Relaxed crystal structures

SmIO5 (C2/c), relaxed in r2SCAN:
{"group": "C2/c", "cell": {"a": 8.968, "b": 6.475, "c": 7.627, "beta": 115.25}, "sites": [["Sm", "4e", 0, 0.4599, 0.25], ["I", "4a", 0, 0, 0], ["O", "4e", 0, 0.0792, 0.25], ["O", "8f", 0.0096, 0.2841, 0.9717], ["O", "8f", 0.2219, 0.0138, 0.6137]]}

Cd4Te3Se (I-42m), relaxed in r2SCAN:
{"group": "I-42m", "cell": {"a": 6.459, "c": 12.899}, "sites": [["Se", "2a", 0, 0, 0], ["Te", "2b", 0, 0, 0.5], ["Te", "4d", 0, 0.5, 0.25], ["Cd", "8i", 0.2391, 0.2391, 0.1207]]}
